Relaxed point defects in FeLiAs2O7 (C2)

Each is one defect in a periodic cell, named by the atoms that it adds and removes. Nearby atoms may have rearranged, and its site needn't be the most stable one. Unless it was free, the lattice is the bulk crystal's, which may come from another functional.

One O vacancy (As16Fe8Li8O55), relaxed in r2SCAN+U:
87
Lattice="4.3855 0 9.2231 6.6972 8.3175 -0.009 -17.7799 0 -9.2052" pbc="T T T"
As -13.484 4.052 -7.316
As -10.12 8.23 -7.333
As -9.889 4.09 -6.507
As -6.492 8.211 -6.476
O -16.033 0.077 -5.855
O -12.662 4.228 -5.863
O -9.713 5.592 -5.827
O -13.18 1.389 -5.708
O -10.37 2.925 -5.403
O -7.053 7.011 -5.426
Li -8.98 1.664 -4.637
Fe -12.236 2.709 -4.603
Li -5.55 5.859 -4.641
Fe -8.901 6.857 -4.615
O -7.452 2.861 -3.822
O -4.031 6.988 -3.79
O -11.305 1.41 -3.475
O -8.095 5.554 -3.407
O -8.49 0.077 -3.328
O -5.164 4.22 -3.338
As -4.503 8.232 -2.772
As -7.913 4.048 -2.726
O -6.094 7.593 -2.435
O -9.471 3.405 -2.263
O -2.788 3.463 -2.295
O 0.572 7.532 -2.242
As -4.368 4.057 -1.866
As -0.99 8.217 -1.879
As -7.614 8.252 -1.944
O -10.479 0.077 -1.258
O -7.08 4.191 -1.279
O -0.434 4.233 -1.262
O -3.753 0.015 -1.242
O -7.568 1.382 -1.143
O -4.332 5.545 -1.107
O -8.016 7.015 -0.855
O -4.809 2.834 -0.802
O -1.538 7.013 -0.842
Li -6.396 5.773 -0.161
Fe 3.62 6.825 -0.122
Li -10.014 1.681 -0.002
Li -3.35 1.667 -0.014
Fe 0.013 2.706 -0.006
Fe -3.377 6.884 0.014
Fe -6.684 2.656 0.059
Li -0.577 5.648 0.118
O -1.875 2.823 0.815
O -8.606 2.887 0.816
O -5.213 7.041 0.825
O -2.413 5.502 1.08
O 0.84 1.409 1.175
O 4.069 5.565 1.234
O 3.735 8.317 1.221
O -9.642 0.061 1.297
O -5.952 1.432 1.289
O 0.39 4.236 1.269
O -6.32 4.257 1.262
As 1.073 8.127 1.764
As -2.375 4.028 1.873
O 6.099 7.556 2.238
O -3.951 3.419 2.262
O 2.75 3.366 2.331
O -0.575 7.561 2.379
As 1.2 4.063 2.735
As 4.554 8.22 2.701
O -4.902 0.097 3.345
O -1.577 4.219 3.336
O -1.974 1.416 3.367
O 1.385 5.586 3.364
O 0.714 2.882 3.824
O 4.096 7.048 3.804
Li 2.38 1.688 4.442
Fe 2.193 6.921 4.547
Fe -1.174 2.689 4.62
Li 5.437 5.836 4.686
O 6.983 7.016 5.421
O 3.674 2.866 5.452
O 3.077 5.569 5.736
O -0.403 1.387 5.845
O 2.562 0.078 5.874
O 5.938 4.243 5.908
As 3.163 4.092 6.481
As 6.5 8.2 6.504
As 6.764 4.092 7.359
O 3.573 1.4 8.027
O 6.931 5.591 8.078
O 6.265 2.893 8.423
